Relaxed surfaces of ClW24N47 (C2)

Miller indices refer to the conventional cell with roughly a = 11.4 Å, b = 20.1 Å, c = 12.7 Å, beta = 89.4°. A slab's termination, or an adsorbate's site, needn't be the most stable one. Unless it was free, the lattice is the bulk crystal's, which may come from another functional.

A (021) slab (2 Cl, 94 N and 48 W atoms), relaxed in r2SCAN with the first 64 atoms held:
144
Lattice="11.4971 0 0 5.6913 16.1647 0 0 0 29.871" pbc="T T F"
W 7.227 2.225 12.116
W 4.339 10.509 12.195
W 10.015 10.359 12.302
W 1.466 2.473 12.382
N 2.825 1.235 12.488
N 8.673 1.171 12.538
N 11.468 9.245 12.461
N 7.57 3.971 12.608
N 5.72 9.354 12.6
N 4.746 12.222 12.752
W 8.569 5.491 12.91
N 10.449 12.036 12.937
W 11.439 13.576 12.924
N 10.281 15.008 12.883
N 5.749 1.604 13.022
W 5.717 13.761 13.038
N 2.015 4.052 13.148
N 14.334 9.939 13.075
W 2.999 5.626 13.164
N 7.446 6.92 13.201
N 13.349 7.078 13.213
N 11.497 1.808 13.282
N 8.603 9.678 13.28
W 4.27 0.577 13.413
W 12.922 8.828 13.507
W 7.101 8.689 13.628
N 16.119 15.142 13.554
W 10.031 0.778 13.717
N 9.671 5.24 14.382
N 6.951 13.451 14.374
N 12.44 13.645 14.457
N 4.049 5.704 14.644
N 3.927 0.646 15.226
N 12.488 9.052 15.287
N 9.482 1.151 15.431
N 6.694 8.828 15.424
Cl 5.749 3.534 15.475
W 10.01 5.461 16.171
W 7.211 13.504 16.211
W 12.857 13.689 16.253
W 4.52 5.41 16.444
N 10.385 7.224 16.471
N 14.326 12.611 16.546
N 11.497 4.475 16.669
N 8.611 12.424 16.693
N 7.575 15.234 16.742
N 13.174 15.428 16.742
W 2.928 0.582 16.774
W 11.498 8.678 16.78
N 1.826 2.072 16.876
W 8.498 0.797 16.966
W 5.723 8.745 16.987
N 4.489 10.116 16.999
N 8.43 5.03 17.097
N 4.889 7.084 17.076
N 5.72 12.89 17.093
N 10.497 10.152 17.207
N 3.067 4.761 17.31
N 11.468 13.02 17.257
N 7.448 2.218 17.389
W 1.487 3.759 17.511
W 6.978 4.036 17.526
W 4.229 11.889 17.482
W 10.08 11.887 17.671
Cl 16.2 14.666 6.371
N 3.799 10.673 7.546
N 6.706 2.904 7.551
N 12.479 2.963 7.809
N 9.227 11.24 7.798
W 10.129 15.366 8.211
N 4.724 0.938 8.327
W 12.844 7.178 8.297
W 6.925 7.458 8.266
N 13.345 8.852 8.552
N 7.446 9.12 8.579
W 16.213 15.167 8.554
N 8.25 6.343 8.732
N 10.892 0.683 8.831
N 11.595 14.544 8.838
W 5.748 2.515 8.893
W 14.335 10.504 8.934
N 2.574 6.105 9.038
W 11.455 2.598 9.101
N 10.189 4.069 9.136
N 11.239 6.9 9.093
W 8.28 10.796 9.13
N 13.277 12.12 9.059
N 8.619 14.94 9.153
N 4.764 4.135 9.285
N 5.473 7.08 9.283
N 7.087 12.338 9.413
N 14.75 14.68 9.504
W 9.833 5.756 9.599
W 13.091 13.764 9.714
W 4.249 5.745 9.835
W 7.07 14.074 9.763
N 6.917 2.128 10.332
N 4.016 10.435 10.409
N 1.033 2.712 10.638
N 9.471 10.511 10.574
N 9.602 5.839 11.418
N 12.597 13.646 11.472
N 6.635 14.329 11.503
N 4.075 5.74 11.662
N 4.178 0.572 18.134
N 12.759 8.297 18.075
N 9.654 0.435 18.41
N 6.853 8.766 18.467
N 6.424 4.327 19.211
N 12.526 3.792 19.31
N 9.987 5.333 19.31
N 15.358 12.013 19.254
N 7.055 13.436 19.423
N 9.637 12.055 19.484
W 12.772 8.547 19.895
W 4.165 0.593 19.97
W 9.862 0.6 20.21
W 10.945 4.053 20.278
W 7.04 8.757 20.287
N 12.942 10.3 20.261
W 8.051 12.22 20.426
N 4.402 2.291 20.534
N 11.121 7.932 20.48
N 8.193 16.119 20.471
N 10.162 2.392 20.585
W 14.074 11.806 20.643
W 9.92 6.593 20.689
N 14.093 7.498 20.727
W 7.009 14.757 20.731
N 11.133 15.546 20.665
W 5.431 3.899 20.79
N 7.377 10.499 20.792
N 8.265 7.496 20.87
N 16.824 15.597 20.886
N 8.233 0.09 21.004
N 5.387 8.232 21.03
N 13.143 13.463 21.157
N 4.539 5.496 21.513
W 12.653 15.118 21.549
N 10.766 5.247 21.714
W 4.089 7.198 21.701
N 7.87 13.469 21.817
N 6.581 3.48 21.957
N 14.924 11.362 22.044

A (11-1) slab (2 Cl, 94 N and 48 W atoms), relaxed in r2SCAN with the first 64 atoms held:
144
Lattice="11.5335 0 0 5.7019 16.1146 0 0 0 29.6698" pbc="T T F"
W 2.862 5.841 12.123
W 5.537 13.968 12.068
W 8.622 5.948 12.199
W 11.422 13.889 12.225
N 15.621 15.069 12.338
N 12.986 7.018 12.394
N 9.915 14.916 12.425
N 2.39 4.139 12.632
N 7.211 7.089 12.566
N 5.084 12.252 12.561
N 8.168 4.261 12.747
W 4.063 10.737 12.797
W 1.375 2.63 12.896
W 7.163 2.715 12.874
N 11.034 12.186 12.925
N 5.165 9.263 12.951
N 2.484 1.167 13.094
N 4.332 6.391 13.093
N 10.124 6.495 13.125
N 6.98 14.542 13.067
N 8.278 1.283 13.204
W 10.069 10.672 13.164
N 12.758 14.627 13.228
N 11.213 9.276 13.45
W 5.686 7.575 13.476
W 8.498 15.509 13.466
W 14.303 15.62 13.502
W 11.627 7.466 13.559
Cl 7.79 11.295 13.787
N 5.949 2.88 14.245
N 14.599 10.922 14.329
N 11.961 2.876 14.444
N 14.885 15.408 15.226
N 12.174 7.099 15.273
N 6.006 7.553 15.304
N 8.904 15.311 15.251
W 8.844 10.739 15.92
W 5.714 2.699 16.059
W 14.514 10.807 16.165
W 11.607 2.767 16.252
N 8.361 9.054 16.378
N 5.311 0.94 16.459
N 11.241 1.008 16.643
N 4.361 3.816 16.569
N 10.152 3.835 16.634
N 14.039 9.084 16.619
N 7.541 11.925 16.585
W 7.174 7.634 16.715
W 9.971 15.576 16.741
W 15.925 15.594 16.738
N 8.136 6.082 16.755
W 13.052 7.542 16.841
N 10.356 11.195 16.838
N 13.24 12.011 16.757
N 7.262 3.189 16.936
N 4.622 11.221 16.882
N 5.499 14.138 16.873
N 11.066 14.11 16.991
N 1.497 3.328 17.264
W 8.572 4.388 17.379
N 2.613 6.16 17.364
W 5.968 12.41 17.352
W 11.602 12.417 17.482
W 2.978 4.365 17.668
N 3.437 5.523 7.499
N 9.051 5.345 7.591
N 6.513 13.079 7.601
N 11.803 13.449 7.608
W 8.777 0.795 8.099
W 11.658 8.854 8.085
W 2.986 0.843 8.185
N 11.101 7.198 8.348
W 5.965 9.019 8.279
N 8.207 15.275 8.431
N 13.916 15.258 8.372
N 5.464 7.333 8.456
N 7.474 1.925 8.594
N 1.675 1.916 8.786
N 10.451 9.966 8.805
W 10.08 5.629 8.909
W 4.434 5.711 8.857
N 13.241 9.084 8.94
N 4.634 10.062 8.873
N 13.932 12.028 8.914
W 12.904 13.661 8.879
N 5.433 4.055 8.983
W 7.325 13.622 8.991
N 10.263 1.102 9.097
N 4.529 1.176 9.082
N 11.093 3.99 9.123
N 7.462 9.321 9.259
W 5.889 2.417 9.504
W 14.432 10.433 9.529
N 8.487 12.159 9.482
W 11.569 2.354 9.633
W 8.888 10.442 9.771
N 6.011 13.96 10.318
N 3.304 5.873 10.367
N 8.983 5.95 10.421
N 11.898 13.831 10.484
N 6.23 2.425 11.307
N 14.455 10.491 11.358
N 11.774 2.34 11.461
N 9.295 10.215 11.54
N 11.827 7.846 18.184
N 14.813 15.66 18.22
N 6.247 7.85 18.328
N 8.933 15.876 18.251
N 8.773 4.413 19.18
N 6.222 12.339 19.156
N 11.685 12.303 19.289
N 3.481 4.176 19.473
W 11.634 7.751 20.016
W 14.45 15.742 20.012
W 5.952 7.769 20.115
W 8.672 15.92 20.069
N 7.413 0.93 20.352
N 11.113 6.099 20.442
N 1.612 1.047 20.512
W 9.974 4.553 20.65
N 5.428 6.057 20.64
N 4.629 8.955 20.6
N 10.37 9.009 20.599
N 13.862 14.176 20.613
N 8.207 14.294 20.617
W 7.262 12.608 20.705
W 12.873 12.513 20.751
N 10.349 0.087 20.909
N 4.577 0.316 20.945
W 4.442 4.558 20.938
N 13.291 8.09 20.868
N 7.51 8.269 21.012
N 10.958 2.924 21.104
N 13.966 10.935 21.085
N 5.557 3.143 21.221
N 8.348 11.039 21.158
W 5.985 1.351 21.346
W 11.583 1.296 21.411
W 14.53 9.292 21.382
W 8.845 9.392 21.512
N 9.043 4.87 22.031
N 6.182 12.758 22.005
N 11.919 12.632 22.147
Cl 3.051 4.859 22.704
